Relaxed surfaces of TiIrO4 (Cmmm)

Miller indices refer to the conventional cell with roughly a = 6.4 Å, b = 6.4 Å, c = 3.1 Å. A slab's termination, or an adsorbate's site, needn't be the most stable one. Unless it was free, the lattice is the bulk crystal's, which may come from another functional.

A (010) slab (3 Ir, 12 O and 3 Ti atoms), relaxed in RPBE:
18
Lattice="3.0996 0 0 0 6.5229 0 0 0 23.8298" pbc="T T F"
O 0 0 7.352
Ir 1.55 0 8.538
O 1.55 2.042 8.492
O 1.55 4.48 8.492
Ti 0 3.261 8.783
O 0 0 9.846
O 0 3.261 10.618
Ti 0 0 11.915
O 1.55 1.242 11.915
Ir 1.55 3.261 11.915
O 1.55 5.281 11.915
O 0 3.261 13.212
O 0 0 13.983
Ti 0 3.261 15.047
Ir 1.55 0 15.291
O 1.55 2.042 15.338
O 1.55 4.48 15.338
O 0 0 16.478

A (010) slab with OH added as an adsorbate (1 H, 6 Ir, 25 O and 6 Ti atoms), relaxed in RPBE with the first 22 atoms held:
38
Lattice="6.1993 0 0 0 6.5229 0 0 0 23.8298" pbc="T T F"
O 0 0 6.102
O 3.1 0 6.102
O 1.55 2.042 7.242
O 4.649 2.042 7.242
O 1.55 4.48 7.242
O 4.649 4.48 7.242
Ir 1.55 0 7.288
Ir 4.649 0 7.288
Ti 0 3.261 7.533
Ti 3.1 3.261 7.533
O 0 0 8.596
O 3.1 0 8.596
O 0 3.261 9.368
O 3.1 3.261 9.368
Ti 0 0 10.665
Ti 3.1 0 10.665
O 1.55 1.242 10.665
O 4.649 1.242 10.665
Ir 1.55 3.261 10.665
Ir 4.649 3.261 10.665
O 1.55 5.281 10.665
O 4.649 5.281 10.665
O 0 3.269 11.931
O 3.1 3.275 11.916
O 0 6.516 12.713
O 3.1 6.498 12.699
Ti 3.099 3.224 13.753
O 1.609 2.016 13.956
O 4.59 2.017 13.956
O 1.568 4.502 14.041
O 4.632 4.502 14.042
Ir 1.557 6.522 14.004
Ir 4.642 6.522 14.004
Ti -0.001 3.299 14.2
O 3.1 0.008 15.202
O 0 0.068 15.183
O 0 3.054 15.998
H 0 2.188 16.443

A (010) slab (6 Ir, 24 O and 6 Ti atoms), relaxed in RPBE with the first 22 atoms held:
36
Lattice="6.1993 0 0 0 6.5229 0 0 0 23.8298" pbc="T T F"
O 0 0 6.102
O 3.1 0 6.102
O 1.55 2.042 7.242
O 4.649 2.042 7.242
O 1.55 4.48 7.242
O 4.649 4.48 7.242
Ir 1.55 0 7.288
Ir 4.649 0 7.288
Ti 0 3.261 7.533
Ti 3.1 3.261 7.533
O 0 0 8.596
O 3.1 0 8.596
O 0 3.261 9.368
O 3.1 3.261 9.368
Ti 0 0 10.665
Ti 3.1 0 10.665
O 1.55 1.242 10.665
O 4.649 1.242 10.665
Ir 1.55 3.261 10.665
Ir 4.649 3.261 10.665
O 1.55 5.281 10.665
O 4.649 5.281 10.665
O 0 3.264 11.962
O 3.1 3.256 11.962
O 3.1 0 12.732
O 0 6.52 12.735
Ti 3.099 3.219 13.797
Ti -0.001 3.296 13.797
Ir 1.551 6.518 14.042
Ir 4.648 6.518 14.042
O 1.552 2.038 14.089
O 4.648 2.038 14.089
O 1.549 4.478 14.086
O 4.651 4.478 14.086
O 0 6.52 15.225
O 3.1 6.515 15.232

A (010) slab with O2H added as an adsorbate (1 H, 6 Ir, 26 O and 6 Ti atoms), relaxed in RPBE with the first 22 atoms held:
39
Lattice="6.1993 0 0 0 6.5229 0 0 0 23.8298" pbc="T T F"
O 0 0 6.102
O 3.1 0 6.102
O 1.55 2.042 7.242
O 4.649 2.042 7.242
O 1.55 4.48 7.242
O 4.649 4.48 7.242
Ir 1.55 0 7.288
Ir 4.649 0 7.288
Ti 0 3.261 7.533
Ti 3.1 3.261 7.533
O 0 0 8.596
O 3.1 0 8.596
O 0 3.261 9.368
O 3.1 3.261 9.368
Ti 0 0 10.665
Ti 3.1 0 10.665
O 1.55 1.242 10.665
O 4.649 1.242 10.665
Ir 1.55 3.261 10.665
Ir 4.649 3.261 10.665
O 1.55 5.281 10.665
O 4.649 5.281 10.665
O 0.003 3.26 11.942
O 3.101 3.256 11.926
O 3.1 0.008 12.689
O 6.175 0.007 12.704
Ti 3.019 3.271 13.783
O 1.581 2.004 13.934
O 1.59 4.528 13.891
Ir 1.543 0.002 13.979
Ir 4.629 0 14.011
O 4.608 2.019 14.047
O 4.608 4.498 14.027
Ti 6.128 3.253 14.055
O -0.001 6.507 15.161
O 3.077 6.504 15.199
O 0.256 3.354 15.92
O 1.615 3.291 16.402
H 1.631 4.081 16.981

A (010) slab with O2H added as an adsorbate (1 H, 6 Ir, 26 O and 6 Ti atoms), relaxed in RPBE with the first 22 atoms held:
39
Lattice="6.1993 0 0 0 6.5229 0 0 0 23.8298" pbc="T T F"
O 0 0 6.102
O 3.1 0 6.102
O 1.55 2.042 7.242
O 4.649 2.042 7.242
O 1.55 4.48 7.242
O 4.649 4.48 7.242
Ir 1.55 0 7.288
Ir 4.649 0 7.288
Ti 0 3.261 7.533
Ti 3.1 3.261 7.533
O 0 0 8.596
O 3.1 0 8.596
O 0 3.261 9.368
O 3.1 3.261 9.368
Ti 0 0 10.665
Ti 3.1 0 10.665
O 1.55 1.242 10.665
O 4.649 1.242 10.665
Ir 1.55 3.261 10.665
Ir 4.649 3.261 10.665
O 1.55 5.281 10.665
O 4.649 5.281 10.665
O 0.001 3.268 11.937
O 3.099 3.275 11.914
O 0 6.52 12.709
O 3.1 6.508 12.694
Ti 3.092 3.251 13.757
Ir 4.638 0.001 13.997
O 1.607 2.018 13.966
O 4.593 2.019 13.962
O 1.587 4.513 14.015
O 4.62 4.512 14.025
Ir 1.563 6.521 13.995
Ti 6.189 3.27 14.168
O 3.1 0.011 15.189
O 0.002 0.078 15.19
O 0.007 3.107 15.973
H 0.077 1.294 16.497
O 0.138 2.157 17.001
